Relaxed structures: Pnma CaSc2O4(001) on Fm-3m LaP(100)

3 cells of CaSc2O4(001) on 5 of LaP(100), with [100] along [01-3]; the film is strained by +1.6% and +1.5% in the plane and −0.8% along its normal. The learned potential PET-MAD placed the film on the substrate, for up to three pairs of terminations. DFT then relaxed up to 6 Å on each side of the interface, with the rest of the substrate held and the rest of the film rigid, and the same atoms of each slab alone.

The interface (24 Ca, 40 La, 96 O, 40 P and 48 Sc atoms), relaxed in r2SCAN+rVV10:
248
Lattice="4.2778 8.5556 0 -8.5556 4.2778 0 0 0 57.6" pbc="T T F"
P -0.001 0.009 6.716
P -4.279 4.287 6.716
P -0.001 4.287 6.716
P -4.279 8.565 6.716
P -0.001 8.565 6.716
La -2.137 2.151 6.767
La -6.415 6.429 6.767
La -2.137 6.429 6.767
La 2.141 6.429 6.767
La -2.137 10.707 6.767
La 0.003 0.008 9.711
P -2.145 2.144 9.679
La -4.275 4.286 9.711
La 0.003 4.286 9.711
P -6.423 6.421 9.679
P -2.145 6.422 9.679
P 2.133 6.421 9.679
La -4.275 8.564 9.711
La 0.003 8.564 9.711
P -2.145 10.699 9.679
P 0 0 12.691
La -2.139 2.139 12.691
P -4.278 4.278 12.691
P 0 4.278 12.691
La -6.417 6.417 12.691
La -2.139 6.417 12.691
La 2.139 6.417 12.691
P -4.278 8.556 12.691
P 0 8.556 12.691
La -2.139 10.694 12.691
La 0 0 15.716
P -2.139 2.139 15.716
La -4.278 4.278 15.716
La 0 4.278 15.716
P -6.417 6.417 15.716
P -2.139 6.417 15.716
P 2.139 6.417 15.716
La -4.278 8.556 15.716
La 0 8.556 15.716
P -2.139 10.694 15.716
P 0 0 18.741
La -2.139 2.139 18.741
P -4.278 4.278 18.741
P 0 4.278 18.741
La -6.417 6.417 18.741
La -2.139 6.417 18.741
La 2.139 6.417 18.741
P -4.278 8.556 18.741
P 0 8.556 18.741
La -2.139 10.694 18.741
La 0 0 21.765
P -2.139 2.139 21.765
La -4.278 4.278 21.765
La 0 4.278 21.765
P -6.417 6.417 21.765
P -2.139 6.417 21.765
P 2.139 6.417 21.765
La -4.278 8.556 21.765
La 0 8.556 21.765
P -2.139 10.694 21.765
P -0.001 0.036 24.747
La -2.146 6.379 24.743
P -4.29 8.568 24.714
La -2.147 2.155 24.812
P -4.297 4.234 24.796
La -6.427 6.448 24.795
La 2.115 6.396 24.771
P -0.023 8.566 24.784
La -2.148 10.684 24.778
P -0.006 4.245 24.867
La 0.029 0.069 27.619
P -2.276 6.331 27.572
P 2.26 6.65 27.638
La -0.136 8.391 27.723
La -4.309 8.554 27.733
La -4.274 4.306 27.779
P -6.448 6.375 27.865
P -2.143 10.715 27.894
La 0.053 4.378 28.167
P -2.247 2.04 28.272
O 1.427 5.338 30.014
O -4.084 8.559 30.033
O -0.917 7.369 30.067
O -3.881 5.325 30.566
O -0.967 3.978 30.657
Ca 2.573 7.665 30.664
Ca -3.019 10.599 30.706
Sc -2.846 7.205 30.933
Ca -0.134 9.315 30.955
Sc -0.188 2.096 31.096
Sc -2.93 3.589 31.081
O -8.014 4.329 31.102
Sc -5.86 5.045 31.056
O -6.782 6.799 31.148
Sc -0.081 5.824 31.23
Sc -5.832 8.587 31.16
O -5.091 2.955 31.334
O -2.251 1.494 31.448
O -4.986 10.373 32.05
O -2.098 8.944 32.076
O 0.833 7.526 32.153
O -1.73 6.146 32.563
O -4.515 7.544 32.599
O 1.11 4.757 32.71
O -0.186 2.062 33.12
O -3.002 3.565 33.104
O -5.895 4.931 33.087
Sc -2.227 1.526 33.52
Sc -5.078 3.005 33.489
Sc -7.938 4.391 33.522
Sc -0.889 7.819 33.53
Sc -3.721 9.228 33.476
Sc 1.995 6.404 33.558
Ca -6.55 7.165 33.834
Ca -3.678 5.795 33.892
Ca -0.844 4.312 33.957
O 0.033 9.671 34.106
O -2.804 11.102 34.116
O 2.924 8.241 34.201
O 0.318 6.691 34.716
O -2.524 8.087 34.691
O -5.336 9.519 34.702
O -1.835 2.337 35.387
O -4.687 3.763 35.387
O -7.539 5.189 35.387
O 0.748 3.927 35.877
O -2.104 5.353 35.877
O -4.956 6.779 35.877
Ca 1.295 8.602 36.092
Ca -1.557 10.028 36.092
Ca -4.409 11.454 36.092
Sc -0.09 5.819 36.526
Sc -2.942 7.245 36.526
Sc -5.794 8.671 36.526
Sc -0.166 2.112 36.582
Sc -3.018 3.538 36.582
Sc -5.87 4.964 36.582
O 1.971 6.386 36.929
O -0.881 7.812 36.929
O -3.733 9.238 36.929
O 3.25 8.931 37.493
O 0.398 10.357 37.493
O -2.454 11.783 37.493
O -1.407 3.193 38.038
O -4.259 4.619 38.038
O -7.111 6.045 38.038
O -0.13 5.736 38.604
O -2.982 7.162 38.604
O -5.833 8.588 38.604
Sc -2.27 1.457 38.949
Sc -5.122 2.882 38.949
Sc -7.974 4.309 38.949
Sc 1.931 6.306 39.007
Sc -0.921 7.732 39.007
Sc -3.773 9.158 39.007
Ca 0.545 3.523 39.44
Ca -2.307 4.949 39.44
Ca -5.159 6.375 39.44
O 1.094 8.196 39.655
O -1.758 9.622 39.655
O -4.61 11.048 39.655
O -0.602 1.232 40.143
O -3.454 2.658 40.143
O -6.306 4.084 40.143
O 1.536 5.509 40.894
O -1.316 6.935 40.894
O -4.167 8.361 40.894
O -1.044 3.918 41.384
O -3.896 5.344 41.384
O -6.748 6.77 41.384
Ca 2.683 7.801 41.598
Ca -0.168 9.227 41.598
Ca -3.02 10.653 41.598
Sc -0.206 2.027 42.031
Sc -3.058 3.453 42.031
Sc -5.909 4.879 42.031
Sc -0.132 5.735 42.088
Sc -2.984 7.161 42.088
Sc -5.836 8.587 42.088
O -2.268 1.459 42.434
O -5.12 2.885 42.434
O -7.972 4.311 42.434
O 0.73 7.471 42.998
O -2.122 8.897 42.998
O -4.974 10.323 42.998
O 1.112 4.655 43.545
O -1.74 6.081 43.545
O -4.592 7.507 43.545
O -0.167 2.11 44.109
O -3.019 3.536 44.109
O -5.871 4.962 44.109
Sc -2.227 1.541 44.511
Sc -5.079 2.967 44.511
Sc -7.931 4.393 44.511
Sc 1.973 6.392 44.455
Sc -0.879 7.817 44.455
Sc -3.731 9.243 44.455
Ca -0.845 4.325 44.946
Ca -3.697 5.751 44.946
Ca -6.549 7.177 44.946
O 2.886 8.206 45.16
O 0.034 9.632 45.16
O -2.817 11.058 45.16
O 0.305 6.618 45.651
O -2.547 8.044 45.651
O -5.399 9.47 45.651
O -1.806 2.391 46.321
O -4.658 3.817 46.321
O -7.51 5.243 46.321
O 0.779 3.998 46.88
O -2.073 5.423 46.88
O -4.925 6.849 46.88
Ca 1.331 8.668 47.165
Ca -1.521 10.094 47.165
Ca -4.373 11.52 47.165
Sc -0.167 2.104 47.516
Sc -3.019 3.53 47.516
Sc -5.871 4.956 47.516
Sc -0.089 5.826 47.525
Sc -2.941 7.252 47.525
Sc -5.793 8.678 47.525
O 1.973 6.386 47.93
O -0.879 7.812 47.93
O -3.731 9.238 47.93
O 3.289 9.017 48.412
O 0.438 10.442 48.412
O -2.414 11.868 48.412
O -1.337 3.328 48.878
O -4.189 4.754 48.878
O -7.041 6.18 48.878
O -0.095 5.811 49.843
O -2.947 7.237 49.843
O -5.799 8.663 49.843
Sc 2.046 6.536 49.906
Sc -0.806 7.962 49.906
Sc -3.658 9.388 49.906
Sc -2.202 1.603 50.039
Sc -5.054 3.03 50.039
Sc -7.905 4.455 50.039
Ca 0.533 3.503 50.18
Ca -2.318 4.929 50.18
Ca -5.17 6.355 50.18
O 1.135 8.279 50.304
O -1.717 9.705 50.304
O -4.569 11.131 50.304
O -0.415 1.609 50.941
O -3.267 3.035 50.941
O -6.119 4.461 50.941

The strained slab of Pnma CaSc2O4(001) alone (24 Ca, 96 O and 48 Sc atoms), relaxed in r2SCAN+rVV10:
168
Lattice="4.2778 8.5556 0 -8.5556 4.2778 0 0 0 34.56" pbc="T T F"
O 1.692 5.872 6.855
O -1.159 7.298 6.855
O -4.011 8.724 6.854
O -1.036 3.983 7.487
O -3.887 5.409 7.488
O -6.739 6.835 7.489
Ca 2.635 7.756 7.615
Ca -0.217 9.182 7.614
Ca -3.069 10.609 7.614
Sc -0.096 5.86 7.764
Sc -2.948 7.287 7.764
Sc -5.799 8.713 7.764
Sc -0.127 2.235 7.889
Sc -2.979 3.661 7.889
Sc -5.831 5.087 7.889
O -2.264 1.524 7.972
O -5.115 2.951 7.969
O -7.967 4.377 7.969
O 0.765 7.583 8.914
O -2.086 9.009 8.913
O -4.938 10.435 8.913
O 1.12 4.729 9.377
O -1.731 6.155 9.377
O -4.583 7.582 9.377
O -0.191 2.107 9.87
O -3.043 3.533 9.87
O -5.894 4.959 9.87
Sc -2.253 1.547 10.277
Sc -5.105 2.973 10.278
Sc -7.957 4.4 10.278
Sc 1.942 6.374 10.281
Sc -0.91 7.799 10.281
Sc -3.761 9.226 10.281
Ca -0.837 4.381 10.644
Ca -3.688 5.808 10.642
Ca -6.54 7.234 10.642
O 2.888 8.264 10.904
O 0.036 9.69 10.904
O -2.816 11.116 10.904
O 0.304 6.66 11.471
O -2.549 8.086 11.471
O -5.4 9.512 11.47
O -1.864 2.328 12.149
O -4.716 3.754 12.149
O -7.568 5.179 12.149
O 0.719 3.917 12.639
O -2.133 5.343 12.639
O -4.985 6.769 12.639
Ca 1.266 8.592 12.852
Ca -1.586 10.018 12.852
Ca -4.438 11.444 12.852
Sc -0.195 2.103 13.343
Sc -3.047 3.529 13.343
Sc -5.898 4.955 13.343
Sc -0.119 5.809 13.287
Sc -2.971 7.235 13.287
Sc -5.822 8.661 13.287
O 1.942 6.377 13.69
O -0.91 7.803 13.69
O -3.762 9.229 13.69
O 3.221 8.922 14.254
O 0.369 10.348 14.254
O -2.483 11.774 14.254
O -1.436 3.183 14.799
O -4.288 4.609 14.799
O -7.14 6.035 14.799
O -0.158 5.727 15.365
O -3.01 7.153 15.365
O -5.862 8.579 15.365
Sc -2.299 1.447 15.71
Sc -5.151 2.873 15.71
Sc -8.003 4.299 15.71
Sc 1.902 6.297 15.768
Sc -0.95 7.723 15.768
Sc -3.802 9.149 15.768
Ca 0.516 3.514 16.201
Ca -2.336 4.94 16.201
Ca -5.188 6.366 16.201
O 1.065 8.187 16.416
O -1.787 9.613 16.416
O -4.639 11.039 16.416
O -0.631 1.223 16.904
O -3.483 2.649 16.904
O -6.335 4.075 16.904
O 1.508 5.5 17.655
O -1.344 6.925 17.655
O -4.196 8.351 17.655
O -1.073 3.909 18.145
O -3.925 5.335 18.145
O -6.777 6.761 18.145
Ca 2.655 7.792 18.359
Ca -0.197 9.218 18.359
Ca -3.049 10.644 18.359
Sc -0.235 2.018 18.792
Sc -3.086 3.444 18.792
Sc -5.938 4.87 18.792
Sc -0.161 5.726 18.849
Sc -3.013 7.151 18.849
Sc -5.865 8.577 18.849
O -2.297 1.449 19.195
O -5.149 2.875 19.195
O -8.001 4.301 19.195
O 0.701 7.462 19.76
O -2.151 8.887 19.76
O -5.003 10.313 19.76
O 1.083 4.646 20.306
O -1.769 6.072 20.306
O -4.621 7.497 20.306
O -0.196 2.1 20.87
O -3.048 3.526 20.87
O -5.899 4.952 20.87
Sc 1.944 6.382 21.216
Sc -0.908 7.808 21.216
Sc -3.76 9.234 21.216
Sc -2.256 1.531 21.273
Sc -5.108 2.957 21.273
Sc -7.96 4.383 21.273
Ca -0.874 4.315 21.707
Ca -3.726 5.741 21.707
Ca -6.577 7.167 21.707
O 2.858 8.197 21.921
O 0.006 9.622 21.921
O -2.846 11.048 21.921
O 0.276 6.608 22.412
O -2.576 8.034 22.412
O -5.428 9.46 22.412
O -1.835 2.381 23.081
O -4.687 3.807 23.081
O -7.539 5.233 23.081
O 0.75 3.988 23.641
O -2.102 5.414 23.641
O -4.954 6.84 23.641
Ca 1.302 8.659 23.926
Ca -1.55 10.085 23.926
Ca -4.402 11.511 23.926
Sc -0.196 2.095 24.277
Sc -3.048 3.521 24.277
Sc -5.9 4.947 24.277
Sc -0.118 5.816 24.285
Sc -2.97 7.242 24.285
Sc -5.822 8.668 24.285
O 1.944 6.377 24.691
O -0.908 7.803 24.691
O -3.76 9.229 24.691
O 3.261 9.007 25.173
O 0.409 10.433 25.173
O -2.443 11.859 25.173
O -1.366 3.318 25.639
O -4.218 4.744 25.639
O -7.07 6.17 25.639
O -0.124 5.801 26.604
O -2.976 7.227 26.604
O -5.828 8.653 26.604
Sc 2.017 6.526 26.667
Sc -0.835 7.952 26.667
Sc -3.687 9.378 26.667
Sc -2.231 1.594 26.8
Sc -5.082 3.02 26.8
Sc -7.934 4.446 26.8
Ca 0.505 3.493 26.941
Ca -2.347 4.919 26.941
Ca -5.199 6.345 26.941
O 1.106 8.27 27.065
O -1.746 9.695 27.065
O -4.598 11.121 27.065
O -0.444 1.6 27.702
O -3.296 3.026 27.702
O -6.148 4.452 27.702
